Relaxed structures: amorphous SiO2/HfO2 with an oxide layer of 50% B and 50% Ba

Each slab has the added oxide between SiO2 below and HfO2 above. Learned potentials melted, quenched and relaxed it. DFT then relaxed only its middle, for up to 12 steps.

A slab (B4Ba4Hf24O106Si24), relaxed in r2SCAN:
162
Lattice="10.5 0 0 0 10.5 0 0 0 29" pbc="T T F"
O 7.549 8.555 5.076
O 10.416 8.448 5.212
O 9.002 6.321 5.257
O 5.518 10.246 5.42
O 6.22 2.295 5.607
Si 8.935 7.883 5.617
O 3.552 1.296 5.717
O 8.865 1.651 5.8
O 2.268 9.375 5.829
O 0.997 1.225 5.946
O 2.024 6.709 5.869
O 0.493 4.634 6.015
Si 5.123 1.172 6.097
O 8.237 4.099 6.067
Si 1.264 8.144 6.116
Si 6.49 9.203 6.154
Si 7.66 2.62 6.319
Si 9.44 5.14 6.285
Si 2.34 0.419 6.351
Si 1.809 5.321 6.736
Si 10.136 1.412 6.77
O 3.163 4.462 7.038
O 5.609 8.139 7.01
O 8.773 8.165 7.225
O 7.305 10.165 7.203
O 9.89 0.076 7.649
O 5.156 1.197 7.735
O 0.75 8.021 7.665
O 10.246 2.674 7.799
O 9.471 5.821 7.763
O 7.465 2.416 7.923
Si 8.641 9.618 7.927
O 2.434 0.303 7.961
O 1.423 5.681 8.289
O 5.323 3.706 8.435
Si 4.047 4.688 8.43
O 4.529 6.225 8.441
Si 0.167 6.698 8.461
Si 5.025 7.752 8.486
Si 6.013 2.256 8.632
O 3.753 8.69 8.902
Si 2.916 10.042 9.312
Si 10.222 2.892 9.473
O 6.296 7.671 9.499
O 8.317 9.396 9.507
O 3.301 4.312 9.755
O 9.659 4.281 9.934
O 10.416 7.184 9.936
O 1.277 2.612 10.033
O 3.998 0.374 10.16
O 9.265 1.745 10.224
O 5.965 2.038 10.229
O 1.634 9.824 10.294
Si 7.3 8.531 10.448
Si 2.451 3.438 10.771
Si 4.723 1.399 11.149
Ba 7.555 4.67 11.13
O 8.255 7.474 11.299
Si 9.896 7.377 11.433
O 6.247 9.278 11.398
O 3.541 2.47 11.563
Si 9.074 1.325 11.788
O 1.929 4.573 11.755
Si 1.071 9.943 11.841
O 7.934 0.245 12.075
O 0.055 8.686 12.054
O 0.076 0.743 12.202
O 10.273 6.083 12.331
O 5.495 0.811 12.417
B 6.589 10.293 12.406
O 8.648 2.613 12.735
Si 1.167 5.387 12.897
O 5.691 5.636 12.853
O 2.247 10.005 12.908
Ba 4.202 8.055 13.297
O 2.071 6.377 13.736
O 6.544 9.597 13.699
O 0.661 4.08 13.8
B 5.642 5.167 14.074
Ba 1.571 1.457 14.497
O 6.358 4.049 14.608
Hf 7.982 2.706 14.669
B 10.44 4.447 14.898
O 9.097 4.699 14.881
B 6.953 10.133 14.888
O 7.098 0.987 15.029
O 4.965 5.752 15.174
O 9.625 1.939 15.526
O 3.661 8.517 15.915
O 7.185 9.248 15.919
O 0.558 4.644 16.091
Ba 2.631 6.18 16.358
Hf 6.115 4.852 16.64
O 2.704 0.417 16.662
O 7.77 3.514 16.744
Hf 9.279 5.188 17.01
O 7.578 6.323 16.969
Si 3.645 9.627 17.03
Hf 9.303 1.978 17.519
Hf 6.698 8.223 17.485
O 0.913 2.248 17.749
O 4.947 3.746 17.715
O 5.165 9.86 17.704
O 5.239 6.732 17.834
O 10.378 6.675 17.784
O 10.162 10.462 17.923
O 9.629 3.817 18.428
Hf 1.544 0.478 18.463
O 2.914 9.373 18.548
O 8.154 1.205 18.934
O 7.863 8.762 18.93
O 2.543 6.787 19.089
O 2.595 4.013 19.253
O 3.116 1.377 19.45
Hf 4.354 3.225 19.549
Hf 0.658 6.948 19.522
Hf 0.805 3.329 19.551
Hf 9.078 10.147 19.634
Hf 4.404 6.752 19.667
Hf 4.53 10.418 19.681
O 0.392 1.395 20.133
O 5.53 1.558 20.141
O 5.244 8.527 20.148
O 0.24 8.797 20.117
O 5.239 5.014 20.166
O 0.324 5.154 20.243
O 4.161 3.321 21.811
O 9.413 3.324 21.801
O 4.162 6.818 21.81
O 9.414 6.816 21.801
O 4.166 10.317 21.809
O 9.417 10.316 21.801
O 1.441 3.312 22.003
O 6.688 3.316 22.006
O 1.441 6.812 22.005
O 6.69 6.815 22.006
O 1.444 10.313 22
O 6.691 10.315 22.002
Hf 0.331 1.562 22.285
Hf 5.578 1.565 22.294
Hf 0.327 5.063 22.288
Hf 5.576 5.066 22.296
Hf 0.331 8.561 22.285
Hf 5.579 8.566 22.294
Hf 2.912 3.311 23.395
Hf 8.166 3.316 23.388
Hf 2.913 6.811 23.395
Hf 8.167 6.814 23.39
Hf 2.913 10.312 23.392
Hf 8.167 10.314 23.386
O 1.766 1.56 23.816
O 4.209 1.565 23.766
O 7.021 1.565 23.816
O 9.461 1.567 23.755
O 1.766 5.06 23.818
O 4.207 5.066 23.769
O 7.019 5.065 23.819
O 9.459 5.068 23.762
O 1.766 8.563 23.816
O 4.209 8.564 23.766
O 7.02 8.567 23.817
O 9.461 8.564 23.757

A slab (B4Ba4Hf24O106Si24), relaxed in r2SCAN:
162
Lattice="10.5 0 0 0 10.5 0 0 0 29" pbc="T T F"
O 5.884 4.93 5.2
O 6.747 2.186 5.286
O 7.482 9.965 5.352
O 4.007 6.961 5.484
O 6.456 7.503 5.498
O 4.28 2.982 5.649
O 2.08 8.963 5.692
O 2.395 1.121 5.768
O 1.597 6.34 5.821
Si 5.82 3.424 5.856
O 1.711 3.65 5.852
Si 5.43 6.338 5.927
Si 7.099 0.85 6.152
Si 2.645 7.499 6.174
O 8.898 7.745 6.21
Si 7.484 8.54 6.164
Si 2.865 2.581 6.289
O 9.919 5.189 6.271
Si 1.023 4.974 6.463
Si 1.762 10.338 6.523
O 0.201 0.15 6.852
O 5.765 0.5 7.052
Si 9.241 6.435 7.101
O 8.332 1.097 7.172
O 6.34 3.605 7.396
O 5.428 6.012 7.542
O 7.07 8.876 7.712
O 7.943 5.783 7.792
O 2.886 7.628 7.778
O 3.097 2.569 7.888
Si 9.657 0.679 7.982
O 2.472 10.2 7.966
O 1.308 4.886 8.065
Si 6.574 5.019 8.179
O 10.321 6.966 8.222
Si 6.027 9.979 8.302
Si 3.154 8.936 8.7
O 10.076 2.051 8.777
O 4.735 9.194 8.83
Si 0.434 5.714 9.117
O 9.587 10.091 9.164
Si 2.888 2.49 9.511
O 6.606 0.211 9.611
O 9.964 4.596 9.783
O 6.41 5.069 9.768
O 2.955 0.973 10.1
Si 10.394 2.995 10.052
O 1.523 3.124 10.052
O 1.397 6.345 10.241
O 2.585 8.86 10.228
O 4.005 3.324 10.345
O 8.356 6.75 10.443
Si 9.782 9.933 10.767
Si 7.102 5.861 11.046
O 9.992 8.37 11.015
Si 2.368 10.303 11.043
Si 6.876 0.427 11.188
O 0.762 0.004 11.316
B 9.316 7.215 11.272
O 9.845 2.487 11.43
O 6.782 2.005 11.452
Si 2.306 6.622 11.487
O 8.389 10.395 11.487
O 3.415 5.523 11.697
Si 3.913 3.954 11.837
O 7.739 4.539 11.836
O 6.252 6.78 11.986
O 5.759 10.193 12.159
Si 6.846 3.309 12.378
O 9.71 6.567 12.382
O 3.315 10.268 12.355
O 5.36 3.902 12.514
O 1.881 7.568 12.62
O 2.899 3.194 12.859
B 4.572 10.07 12.9
Ba 10.039 4.199 13.215
O 7.583 2.967 13.804
Hf 0.013 7.742 13.923
O 9.319 9.222 13.932
Ba 6.871 8.076 14.086
O 4.648 9.64 14.216
Si 2.966 3.048 14.531
Ba 0.395 0.697 14.657
O 1.406 8.97 14.734
B 7.256 2.101 14.844
O 6.088 1.493 14.893
O 1.397 6.317 14.905
O 3.16 1.518 15.016
O 1.483 3.531 14.997
O 9.099 6.599 14.98
O 4.202 3.923 15.05
O 4.554 6.724 15.442
Hf 2.849 7.837 15.53
O 8.283 1.928 15.794
Hf 4.67 0.411 15.91
O 9.551 3.976 15.893
Hf 1.107 5.114 16.427
B 8.866 2.985 16.521
Hf 4.821 5.054 16.532
Hf 8.536 5.87 16.669
O 3.295 9.472 16.651
O 6.823 4.579 16.753
O 6.212 10.335 17.07
O 0.755 0.439 17.237
O 2.762 4.286 17.227
O 2.232 6.887 17.194
O 7.352 7.341 17.236
O 10.209 5.85 17.62
O 4.149 1.046 17.932
O 8.697 2.983 17.874
Hf 2.319 0.08 18.232
O 4.727 6.292 18.233
O 5.012 3.631 18.288
Ba 9.151 0.195 18.691
Hf 6.928 3.628 18.728
Hf 5.65 0.009 18.912
Hf 6.336 7.327 18.904
Hf 3.162 3.602 19.016
Hf 3.073 7.266 18.985
O 4.656 8.695 19.053
O 6.895 1.72 19.431
O 2.114 1.925 19.405
O 7.197 5.478 19.439
O 1.966 8.951 19.369
O 2.423 5.392 19.544
O 7.202 9.104 19.474
O 0.504 0.185 21.099
O 5.755 0.182 21.101
O 0.5 3.672 21.11
O 5.751 3.671 21.103
O 0.502 7.171 21.099
O 5.753 7.172 21.097
O 3.028 0.175 21.29
O 8.278 0.178 21.297
O 3.025 3.671 21.303
O 8.276 3.675 21.306
O 3.024 7.169 21.288
O 8.275 7.176 21.294
Hf 1.909 1.922 21.589
Hf 7.16 1.926 21.591
Hf 1.908 5.419 21.588
Hf 7.16 5.424 21.586
Hf 1.913 8.922 21.576
Hf 7.163 8.927 21.584
Hf 4.494 0.172 22.681
Hf 9.748 0.176 22.684
Hf 4.496 3.67 22.686
Hf 9.744 3.674 22.692
Hf 4.493 7.169 22.676
Hf 9.744 7.175 22.681
O 0.536 8.927 23.044
O 5.784 8.923 23.048
O 0.536 1.922 23.063
O 3.345 1.918 23.115
O 5.784 1.924 23.06
O 8.597 1.924 23.12
O 0.535 5.427 23.06
O 3.346 5.425 23.112
O 5.784 5.423 23.053
O 8.595 5.43 23.114
O 3.345 8.92 23.102
O 8.597 8.925 23.112

A slab (B4Ba4Hf24O106Si24), relaxed in r2SCAN:
162
Lattice="10.5 0 0 0 10.5 0 0 0 29" pbc="T T F"
O 0.84 8.941 5.083
O 9.098 7.178 5.326
O 3.725 9.862 5.347
O 5.346 7.885 5.403
O 6.382 10.398 5.537
O 8.989 4.465 5.588
O 1.665 0.791 5.65
O 8.192 1.866 5.743
O 2.261 3.598 5.815
O 4.191 5.452 5.779
O 6.791 5.821 5.803
Si 2.143 9.735 5.788
Si 9.937 8.491 5.862
Si 5.168 9.394 5.97
O 8.937 9.77 5.952
Si 8.383 5.905 6.073
Si 5.375 6.476 6.201
Si 7.77 0.373 6.251
Si 1.586 2.216 6.412
Si 9.028 3.075 6.44
O 0.037 2.566 6.619
Si 2.922 4.879 6.607
O 1.899 6.135 6.846
O 2.336 8.826 7.149
O 10.449 7.977 7.317
Si 1.474 7.513 7.625
O 5.347 9.317 7.599
O 8.534 5.994 7.698
O 7.542 0.557 7.847
O 2.355 1.893 7.799
O 5.153 6.781 7.798
O 8.458 3.424 7.938
O 3.437 4.273 8.037
Si 5.214 8.133 8.714
Si 8.52 4.809 8.808
Si 2.932 2.97 8.852
O 1.545 7.168 9.202
Si 7.616 0.758 9.441
O 3.9 8.417 9.576
O 9.846 4.857 9.717
O 3.984 2.216 9.812
O 1.691 3.386 9.807
O 7.235 5.002 9.761
O 6.418 8.047 9.825
O 8.843 10.306 9.912
O 7.819 2.195 10.235
O 6.24 0.508 10.293
O 0.429 9.058 10.577
Si 1.165 7.634 10.705
O 0.366 1.275 10.775
Si 10.078 10.366 10.937
Si 1.151 2.639 11.134
Si 3.667 8.867 11.109
O 3.295 10.43 11.162
Si 3.729 1.479 11.252
Si 10.079 5.073 11.306
Si 6.61 1.84 11.397
Si 7.167 4.981 11.378
O 0.379 6.459 11.482
Si 6.362 7.919 11.462
O 2.461 7.938 11.631
O 6.362 6.326 11.845
O 6.561 3.564 11.88
O 0.312 3.761 11.937
O 2.46 2.201 12.011
O 8.645 5.191 12.029
O 4.96 8.532 12.011
O 5.044 1.73 12.112
O 7.5 8.776 12.229
O 9.615 10.252 12.496
O 7.354 1.041 12.664
Si 8.066 10.116 12.992
Ba 5.746 3.072 14.379
O 8.011 9.905 14.596
O 0.952 6.623 14.78
B 2.154 6.454 15.05
O 3.39 3.443 15.341
Ba 1.636 1.656 15.437
O 8.028 2.558 15.379
O 3.378 6.296 15.373
O 6.925 6.841 15.885
O 2.312 9.717 15.869
B 9.232 2.614 16.02
Ba 9.389 7.567 16.087
Hf 7.783 0.578 16.237
Ba 4.828 8.502 16.245
O 9.998 3.709 16.307
O 5.731 0.688 16.362
O 9.696 1.355 16.423
O 5.806 4.788 16.4
B 6.624 5.853 16.714
Hf 3.821 4.588 16.815
B 1.864 9.372 17.071
O 0.531 9.285 17.468
O 7.874 9.553 17.517
O 2.027 5.26 17.701
O 7.36 1.958 18
O 4.3 2.863 17.996
O 4.297 6.338 18.001
O 1.568 2.541 18.122
Hf 0.331 4.176 18.104
O 7.088 5.947 18.076
O 2.781 9.067 18.089
O 9.961 6.023 18.239
Hf 5.478 1.223 18.299
O 5.427 9.599 18.77
O 9.28 3.869 19.438
Hf 0.215 9.416 19.449
Hf 2.539 6.143 19.527
Hf 7.476 9.371 19.466
O 9.202 0.333 19.628
Hf 2.908 2.744 19.568
Hf 5.453 5.951 19.575
Hf 8.498 5.963 19.555
O 9.108 8.081 19.589
O 3.971 0.993 19.727
Hf 8.332 2.122 19.715
Hf 3.597 9.446 19.831
O 3.923 4.589 19.88
O 1.48 0.318 20.12
O 6.7 0.815 20.129
O 1.413 4.349 20.087
O 6.74 7.508 20.128
O 1.367 7.786 20.111
O 6.767 4.445 20.151
O 4.052 7.478 20.179
O 7.941 9.45 21.75
O 2.695 2.451 21.759
O 7.943 2.462 21.751
O 7.946 5.949 21.75
O 2.696 5.957 21.758
O 2.693 9.454 21.759
O 0.169 2.456 21.945
O 5.417 2.456 21.945
O 0.172 5.957 21.95
O 5.42 5.954 21.943
O 0.167 9.456 21.945
O 5.415 9.456 21.946
Hf 1.286 0.705 22.241
Hf 6.532 0.705 22.234
Hf 1.289 4.205 22.241
Hf 6.54 4.205 22.236
Hf 1.288 7.706 22.243
Hf 6.535 7.705 22.233
Hf 3.954 2.453 23.341
Hf 9.201 2.455 23.335
Hf 3.957 5.953 23.339
Hf 9.201 5.952 23.337
Hf 3.951 9.453 23.342
Hf 9.199 9.453 23.334
O 2.66 0.704 23.713
O 7.909 0.706 23.699
O 2.665 4.206 23.711
O 7.912 4.207 23.712
O 2.663 7.706 23.714
O 7.911 7.702 23.703
O 5.102 0.705 23.766
O 10.35 0.705 23.763
O 5.107 4.204 23.764
O 10.354 4.203 23.765
O 5.105 7.703 23.762
O 10.351 7.706 23.766

A slab (B4Ba4Hf24O106Si24), relaxed in r2SCAN:
162
Lattice="10.5 0 0 0 10.5 0 0 0 29" pbc="T T F"
O 9.739 0.756 5.067
O 1.187 9.284 5.197
O 9.006 8.667 5.395
O 8.738 3.546 5.494
O 8.251 6.157 5.479
Si 10.173 9.781 5.653
O 3.973 8.956 5.796
O 6.047 0.08 5.912
O 2.245 6.961 5.854
Si 9.345 2.083 5.978
O 5.645 2.652 6.004
O 3.972 4.904 6.003
O 6.487 8.022 6.065
Si 2.411 8.58 6.069
Si 8.047 7.609 6.192
Si 8.325 4.835 6.416
O 3.032 2.526 6.522
Si 5.438 9.182 6.472
O 0.265 2.458 6.644
Si 4.377 3.445 6.635
Si 6.451 1.424 6.716
O 8.058 1.578 6.838
Si 2.793 5.747 6.782
Si 1.647 2.975 7.276
O 1.712 4.614 7.254
O 6.914 4.845 7.262
O 10.213 9.863 7.274
O 9.506 5.06 7.528
O 2.159 9.079 7.605
O 8.411 7.379 7.801
O 3.34 6.514 8.095
O 5.422 9.258 8.115
O 5.941 1.275 8.249
O 4.755 3.789 8.196
O 0.404 7.352 8.198
Si 0.667 8.96 8.218
Si 9.608 6.411 8.427
Si 6.05 4.673 8.643
O 1.731 2.239 8.706
Si 5.958 10.407 9.126
O 5.542 6.078 9.331
Si 3.97 6.54 9.554
O 0.443 9.49 9.675
O 7.473 10.131 9.716
O 6.908 3.862 9.774
O 10.403 3.526 10.018
O 9.452 6.021 9.978
Si 1.268 2.638 10.234
O 3.607 7.979 10.239
O 4.989 0.047 10.413
O 3.29 5.42 10.466
Si 9.902 4.773 10.924
O 0.92 1.245 11.02
Si 0.51 10.196 11.082
Si 7.953 0.134 11.2
O 7.894 1.76 11.182
Si 7.368 3.299 11.226
O 2.193 3.465 11.234
O 8.587 4.269 11.745
Si 2.945 8.29 11.723
O 9.46 10.155 11.662
Si 2.326 5.143 11.759
O 0.61 5.27 11.897
O 1.698 9.403 11.877
Si 5.196 10.268 12.006
O 6.815 10.015 12.216
O 6.14 3.374 12.289
O 2.433 6.895 12.295
O 4.237 9.028 12.471
O 4.782 1.098 12.809
O 3.096 4.79 13.179
Si 5.558 2.369 13.488
Ba 5.685 5.995 13.912
B 3.124 3.654 13.997
O 4.422 3.218 14.266
O 6.723 1.921 14.456
O 2.014 3.205 14.548
Ba 1.173 0.86 14.568
Ba 0.666 5.553 14.76
O 7.934 6.786 14.826
O 7.547 4.448 15.134
O 0.813 8.109 15.152
O 3.921 7.358 15.39
B 8.156 5.62 15.497
O 9.304 1.901 16.122
O 2.649 10.22 16.101
Hf 7.436 2.595 16.244
B 3.911 6.304 16.276
Hf 2.307 8.357 16.316
O 5.003 5.566 16.532
O 9.122 5.65 16.515
Ba 8.997 8.525 16.467
O 2.605 6.128 16.831
O 0.71 1.028 17.119
O 6.538 1.191 17.214
B 10.051 1.711 17.285
O 7.302 3.974 17.791
O 1 8.839 17.929
O 3.883 1.203 18.142
O 3.81 9.123 18.199
O 7.137 9.117 18.186
Hf 2.212 0.184 18.268
O 3.789 3.845 18.302
O 0.494 4.549 18.374
Hf 5.559 0.034 18.507
O 9.641 2.171 18.486
Hf 5.597 4.914 18.535
Hf 8.869 5.154 18.561
Hf 2.383 5.248 18.745
O 9.411 7.112 18.939
O 4.244 6.353 19.09
O 7.102 6.19 19.169
O 1.867 1.632 19.659
O 1.877 6.873 19.843
Hf 7.507 8.096 19.801
Hf 0.37 8.241 19.816
Hf 3.962 2.482 19.874
Hf 0.365 3.029 19.871
Hf 3.709 8.057 19.901
O 5.462 1.178 20.067
O 5.583 8.937 20.247
O 2.092 9.453 20.242
O 5.382 3.998 20.279
O 9.231 4.238 20.307
O 9.139 9.247 20.334
O 2.132 4.059 20.375
O 0.311 2.855 21.981
O 3.836 2.856 21.984
O 7.324 2.853 21.987
O 0.326 8.106 21.979
O 3.845 8.107 21.977
O 7.335 8.104 21.982
O 0.326 0.133 22.172
O 3.831 0.135 22.17
O 7.329 0.135 22.179
O 0.328 5.381 22.179
O 3.833 5.382 22.18
O 7.329 5.384 22.185
Hf 2.078 4.275 22.464
Hf 5.581 4.269 22.473
Hf 9.075 4.269 22.47
Hf 2.08 9.524 22.457
Hf 5.582 9.52 22.46
Hf 9.077 9.519 22.463
Hf 0.323 1.606 23.564
Hf 3.828 1.605 23.565
Hf 7.325 1.606 23.572
Hf 0.332 6.858 23.565
Hf 3.836 6.86 23.564
Hf 7.334 6.86 23.572
O 2.07 2.905 23.931
O 5.575 2.903 23.95
O 9.069 2.903 23.948
O 2.087 8.158 23.928
O 5.586 8.156 23.94
O 9.082 8.155 23.942
O 2.076 0.465 23.982
O 5.573 0.46 23.988
O 9.078 0.46 23.99
O 2.082 5.718 23.988
O 5.581 5.714 23.996
O 9.085 5.713 23.994

A slab (B4Ba4Hf24O106Si24), relaxed in r2SCAN:
162
Lattice="10.5 0 0 0 10.5 0 0 0 29" pbc="T T F"
O 0.157 7.94 5.231
O 8.508 2.124 5.264
O 2.84 7.321 5.314
O 8 7.351 5.274
O 0.565 1.267 5.418
O 2.162 9.77 5.428
O 5.884 2.443 5.503
O 5.411 6.386 5.479
O 3.276 1.653 5.635
O 7.429 4.682 5.632
O 9.048 9.944 5.629
Si 1.643 8.293 5.811
Si 9.534 1 5.897
Si 7.337 3.072 5.937
Si 9.2 8.319 5.88
Si 1.981 0.748 6.043
Si 6.974 6.236 5.95
Si 3.934 6.487 6.173
O 3.195 5.057 6.398
Si 4.66 1.943 6.453
O 4.979 0.571 7.269
O 1.437 8.235 7.408
O 9.583 1.3 7.5
O 7.467 2.858 7.545
O 4.41 3.12 7.542
O 9.196 7.953 7.483
O 7.012 6.582 7.552
O 4.149 7.168 7.615
O 1.915 0.639 7.689
Si 3.121 4.091 7.686
O 1.792 3.168 7.818
O 7.395 0.229 8.115
Si 8.22 1.629 8.303
Si 5.835 0.018 8.522
Si 8.152 7.243 8.512
Si 1.863 1.843 8.78
O 5.337 9.068 8.776
Si 1.404 8.164 8.993
O 3.347 4.873 9.102
Si 4.387 7.794 9.075
O 8.657 6.003 9.452
O 0.934 6.706 9.526
O 2.917 8.483 9.521
O 7.68 8.36 9.582
O 0.355 9.203 9.701
O 3.176 1.77 9.769
O 8.458 2.082 9.812
O 5.768 0.93 9.863
O 0.672 1.674 9.872
O 4.972 7.038 10.314
O 1.311 4.488 10.739
Si 2.92 4.777 10.665
Si 8.516 5.697 11.031
Si 0.986 6.19 11.101
Si 7.585 8.443 11.19
Si 3.457 2.11 11.337
Si 8.353 2.606 11.325
Si 0.07 9.091 11.305
Si 6.053 0.677 11.417
O 3.885 3.677 11.431
O 7.987 4.194 11.371
Si 0.628 1.527 11.489
O 2.669 6.147 11.558
O 7.571 6.877 11.742
O 8.996 9.063 11.692
O 6.435 9.572 11.653
O 9.966 5.832 11.757
O 0.906 7.819 11.858
O 4.56 1.078 12.033
O 7.171 1.688 12
O 9.793 2.289 12.033
O 0.621 10.464 11.969
O 2.053 1.978 12.156
Ba 3.753 8.436 12.159
O 5.09 7.476 14.365
Ba 9.11 5.754 14.548
O 7.647 3.485 14.586
O 2.982 8.451 14.649
O 7.241 8.471 14.64
B 3.794 7.468 15.031
B 6.341 7.482 14.973
O 9.577 0.469 15.09
O 10.354 3.518 15.482
Ba 5.251 4.249 15.454
Hf 8.731 2.296 15.602
Ba 1.453 10.139 15.72
O 6.721 6.473 15.808
O 3.502 6.436 15.863
Hf 8.389 9.543 15.871
O 9.979 8.2 15.971
O 7.228 0.784 16.16
B 0.69 4.169 16.376
O 0.587 5.549 16.44
O 1.551 3.467 17.153
O 8.274 3.022 17.475
O 5.293 2.698 17.602
Hf 10.24 6.999 17.616
O 8.062 8.449 17.595
O 8.58 5.795 17.706
O 5.02 7.998 17.709
O 5.09 5.423 17.779
O 1.657 7.962 17.766
Hf 3.383 6.7 17.912
Hf 6.882 1.545 18.035
Hf 6.749 6.653 18.046
O 0.845 0.451 18.084
O 8.916 0.582 18.246
B 10.235 0.877 18.932
O 3.008 5.073 19.026
O 3.313 10.264 19.023
O 6.541 10.379 19.116
Hf 1.574 3.621 19.165
Hf 4.965 3.89 19.206
Hf 8.624 4.154 19.165
O 10.493 4.949 19.192
Hf 4.899 9.192 19.324
Hf 1.534 9.401 19.293
O 6.853 5.118 19.435
Hf 8.46 9.381 19.373
O 10.311 2.281 19.512
O 10.102 7.918 19.461
O 3.321 2.648 19.738
O 6.829 2.619 19.748
O 3.35 7.75 19.743
O 6.805 7.849 19.742
O 10.252 10.381 20.009
O 1.536 3.69 21.363
O 5.033 3.697 21.36
O 8.534 3.691 21.358
O 1.536 8.939 21.362
O 5.034 8.946 21.358
O 8.531 8.942 21.359
O 8.534 6.414 21.549
O 1.533 1.161 21.555
O 5.033 1.169 21.553
O 8.534 1.165 21.555
O 1.533 6.411 21.556
O 5.034 6.419 21.559
Hf 3.283 2.282 21.844
Hf 6.784 2.283 21.841
Hf 10.285 2.278 21.844
Hf 3.282 7.531 21.846
Hf 6.784 7.533 21.842
Hf 10.284 7.528 21.841
Hf 1.533 4.942 22.948
Hf 5.033 4.945 22.947
Hf 8.533 4.944 22.942
Hf 1.533 10.192 22.946
Hf 5.033 10.196 22.943
Hf 8.532 10.193 22.944
O 3.284 3.65 23.319
O 10.283 3.648 23.316
O 6.784 3.651 23.315
O 3.285 8.9 23.319
O 6.784 8.901 23.317
O 10.282 8.898 23.313
O 3.283 0.842 23.37
O 6.782 0.843 23.368
O 10.283 0.84 23.373
O 3.281 6.091 23.374
O 6.786 6.093 23.369
O 10.281 6.091 23.37

A slab (B4Ba4Hf24O106Si24), relaxed in r2SCAN:
162
Lattice="10.5 0 0 0 10.5 0 0 0 30" pbc="T T F"
O 2.934 7.616 5.447
O 2.021 5.082 5.601
O 2.283 10.496 5.815
O 10.009 3.853 5.966
O 4.697 5.555 6.005
Si 3.159 6.142 6.131
O 1.854 2.555 6.221
O 7.084 4.106 6.222
Si 2.674 8.983 6.329
Si 1.091 3.98 6.399
O 6.705 0.15 6.58
Si 2.622 1.268 6.799
O 4.266 1.364 6.787
Si 8.585 3.684 6.813
O 9.384 10.019 6.776
Si 6.032 5.204 6.895
O 4.204 9.258 6.907
O 6.965 6.523 7.149
Si 5.177 0.056 7.186
O 8.49 2.088 7.156
O 1.292 8.655 7.161
Si 8.154 0.487 7.307
O 9.471 7.399 7.379
Si 10.236 8.835 7.572
O 2.877 6.383 7.718
O 1.141 4.42 7.966
O 8.774 4.814 7.993
Si 8.352 6.4 8.011
O 2.164 1.002 8.359
O 5.543 4.683 8.369
O 5.476 10.496 8.749
Si 2.068 5.465 8.782
O 8.065 0.122 8.885
O 10.206 9.215 9.153
O 7.967 6.835 9.501
O 3.209 4.71 9.632
Si 4.803 4.922 9.819
O 1.111 6.284 9.815
Si 2.446 1.084 9.97
Si 9.06 10.018 9.987
Si 5.416 0.139 10.338
O 1.832 2.56 10.296
O 4.974 6.426 10.41
O 3.957 0.918 10.492
O 5.346 9.047 10.743
O 9.657 0.708 10.924
O 1.62 0.063 10.955
O 6.61 0.873 11.028
O 5.22 3.808 10.953
Si 8.26 7.332 10.999
O 8.502 8.923 11.028
Si 0.583 6.121 11.349
Si 5.429 7.613 11.422
O 9.5 6.453 11.53
Si 1.584 3.177 11.76
O 0.732 4.545 11.755
O 6.934 7.153 11.909
Si 0.424 0.485 11.983
O 1.377 7.098 12.336
Si 4.613 3.455 12.449
Ba 8.014 2.195 12.469
O 2.992 3.337 12.51
O 0.704 2.044 12.551
O 4.515 7.793 12.741
O 5.231 2.079 13.046
O 0.063 10.167 13.268
O 4.98 4.681 13.407
Si 1.514 7.325 13.959
Si 4.101 8.661 14.032
O 7.098 0.53 14.139
O 2.482 8.67 14.159
O 4.564 10.208 14.191
Si 5.598 1.028 14.295
O 2.386 6.041 14.479
O 0.169 7.423 14.787
Hf 4.084 5.209 15.101
Ba 8.493 8.892 15.065
O 4.684 7.601 15.187
Ba 1.372 0.789 15.306
O 5.373 1.938 15.613
O 9.776 2.772 15.576
O 3.102 3.696 15.949
O 5.998 4.836 15.975
O 7.97 6.335 16.02
O 9.563 0.5 16.341
B 9.156 1.799 16.263
Ba 0.023 5.219 16.322
B 7.196 5.391 16.504
B 4.089 7.587 16.469
O 3.879 6.296 16.905
O 3.717 8.725 17.043
O 7.969 2.059 17.089
Hf 6.087 2.994 17.154
B 2.759 3.222 17.214
O 2.976 1.924 17.553
O 7.564 4.59 17.636
O 7.653 9.292 17.949
O 2.119 4.094 18.078
O 5.794 1.385 18.359
Hf 7.807 0.649 18.6
O 4.822 3.885 18.564
O 2.075 6.987 18.755
O 10.021 3.624 18.894
Hf 3.552 5.406 18.87
O 9.923 6.637 18.869
Hf 3.305 8.644 19.039
O 4.697 7.066 19.22
O 2.199 10.314 19.16
O 9.599 10.41 19.221
Hf 3.917 1.236 19.276
Hf 8.796 8.378 19.321
Hf 8.669 5.026 19.352
O 7.488 6.758 19.425
O 4.766 9.9 19.913
Hf 0.814 3.422 20.406
Hf 0.977 6.809 20.448
O 0.057 8.556 20.515
Hf 0.601 0.068 20.562
O 7.478 1.075 20.559
O 2.302 1.891 20.58
O 2.414 5.07 20.592
Hf 6.043 7.361 20.638
O 7.469 8.953 20.812
O 7.592 4.352 20.923
O 2.801 8.143 20.92
O 4.855 1.829 20.993
O 10.162 5.157 21.004
O 10.251 1.837 21.104
Hf 5.996 0.128 21.647
O 5.026 5.697 21.652
Hf 5.923 3.608 21.885
O 7.391 6.852 22.155
O 5.346 8.42 22.327
O 1.819 10.228 22.326
O 9.83 10.203 22.449
O 1.455 3.584 22.451
O 1.673 6.844 22.466
Hf 3.031 1.592 22.588
Hf 8.636 1.449 22.74
O 4.079 3.41 22.741
Hf 8.67 5.272 22.706
O 9.716 7.062 22.703
O 6.73 2.149 22.837
Hf 2.973 5.205 22.765
Hf 3.262 8.629 22.774
O 9.325 3.368 22.945
O 4.258 0.052 23.012
Hf 8.332 8.571 23.111
O 7.329 10.365 23.109
O 6.761 4.784 23.485
Hf 5.887 6.648 23.564
O 3.892 6.795 23.826
Hf 0.638 10.301 24.039
Hf 0.462 3.417 24.145
Hf 0.576 6.955 24.164
O 1.85 1.633 24.251
O 9.846 1.451 24.433
O 1.931 8.68 24.404
O 1.842 5.059 24.474
O 9.866 5.242 24.486
O 7.162 7.775 24.516
O 9.904 8.712 24.589
